Relaxed structures from a DFT study of a free-standing 1.05 nm thick (110) film of RuAl (Pm-3m); 5 atomic layers, with 7.9 Cl atoms/nm² adsorbed in an ordered layer on the top face

They can include metastable forms, forms that only their symmetry keeps from distorting, and reference structures, such as a clean host or a free molecule. Many lattices were held, and may come from another functional.

A film (5 Al, 1 Cl and 5 Ru atoms), relaxed in PBEsol:
11
Lattice="2.983 0 0 0 4.2186 0 0 0 23.4" pbc="T T F"
Ru 0.011 0.008 7.506
Al 1.502 2.116 7.491
Al 1.502 0.008 9.585
Ru 0.01 2.117 9.596
Ru 0.008 0.007 11.672
Al 1.501 2.115 11.69
Al 1.496 0.001 13.774
Ru 0.004 2.111 13.787
Al 1.49 2.11 15.834
Ru 2.981 0.001 15.945
Cl 2.974 4.199 18.185

A film (5 Al, 1 Cl and 5 Ru atoms), relaxed in PBEsol:
11
Lattice="2.983 0 0 0 4.2186 0 0 0 23.4" pbc="T T F"
Ru 0.051 0.006 7.537
Al 1.542 2.115 7.506
Al 1.542 0.003 9.621
Ru 0.051 2.111 9.607
Ru 0.05 0.004 11.719
Al 1.542 2.113 11.688
Al 1.541 0.003 13.832
Ru 0.05 2.113 13.786
Al 1.541 2.116 15.765
Ru 0.049 0.006 15.918
Cl 0.049 2.092 17.637

A film (5 Al, 1 Cl and 5 Ru atoms), relaxed in PBEsol:
11
Lattice="2.983 0 0 0 4.2186 0 0 0 23.4" pbc="T T F"
Al 1.565 2.043 7.524
Ru 0.073 4.154 7.554
Ru 0.073 1.994 9.628
Al 1.565 4.106 9.637
Al 1.565 2.004 11.713
Ru 0.073 4.112 11.732
Ru 0.073 1.989 13.814
Al 1.565 4.09 13.839
Al 1.565 2.027 15.801
Ru 0.073 4.12 15.924
Cl 0.073 1.73 17.669

A film (5 Al, 1 Cl and 5 Ru atoms), relaxed in r2SCAN:
11
Lattice="2.983 0 0 0 4.2186 0 0 0 23.4" pbc="T T F"
Al 1.565 1.996 7.536
Ru 0.073 4.105 7.52
Ru 0.073 1.988 9.618
Al 1.565 4.098 9.623
Al 1.565 1.984 11.709
Ru 0.073 4.094 11.732
Ru 0.073 1.979 13.817
Al 1.565 4.088 13.859
Al 1.565 1.975 15.791
Ru 0.073 4.085 15.955
Cl 0.073 1.976 17.676

A film (5 Al, 1 Cl and 5 Ru atoms, net moment 0.8 μB), relaxed in r2SCAN:
11
Lattice="2.983 0 0 0 4.2186 0 0 0 23.4" pbc="T T F"
Al 1.565 1.994 7.53
Ru 0.073 4.102 7.522
Ru 0.073 1.988 9.612
Al 1.565 4.098 9.631
Al 1.565 1.985 11.706
Ru 0.073 4.094 11.735
Ru 0.073 1.98 13.817
Al 1.565 4.089 13.858
Al 1.565 1.978 15.792
Ru 0.073 4.087 15.955
Cl 0.073 1.976 17.677

A film (5 Al, 1 Cl and 5 Ru atoms), relaxed in PBEsol:
11
Lattice="2.983 0 0 0 4.2186 0 0 0 23.4" pbc="T T F"
Ru 0.011 0.006 7.481
Al 1.503 2.115 7.455
Al 1.503 0.006 9.571
Ru 0.011 2.115 9.553
Al 1.503 2.115 11.637
Ru 0.011 0.006 11.661
Al 1.503 0.006 13.741
Ru 0.011 2.115 13.753
Al 1.503 2.115 15.726
Ru 0.011 0.006 16.066
Cl 1.503 0.006 17.907

A film (5 Al, 1 Cl and 5 Ru atoms), relaxed in r2SCAN:
11
Lattice="2.983 0 0 0 4.2186 0 0 0 23.4" pbc="T T F"
Ru 0.011 0.006 7.433
Al 1.503 2.115 7.466
Al 1.503 0.006 9.546
Ru 0.011 2.115 9.545
Al 1.503 2.115 11.633
Ru 0.011 0.006 11.653
Al 1.503 0.006 13.729
Ru 0.011 2.115 13.763
Al 1.503 2.115 15.724
Ru 0.011 0.006 16.103
Cl 1.503 0.006 17.955

A film (5 Al, 1 Cl and 5 Ru atoms, net moment 0.6 μB), relaxed in r2SCAN:
11
Lattice="2.983 0 0 0 4.2186 0 0 0 23.4" pbc="T T F"
Ru 0.011 0.006 7.444
Al 1.503 2.115 7.453
Ru 0.011 2.115 9.533
Al 1.503 0.006 9.56
Al 1.503 2.115 11.628
Ru 0.011 0.006 11.658
Al 1.503 0.006 13.731
Ru 0.011 2.115 13.762
Al 1.503 2.115 15.723
Ru 0.011 0.006 16.103
Cl 1.503 0.006 17.954
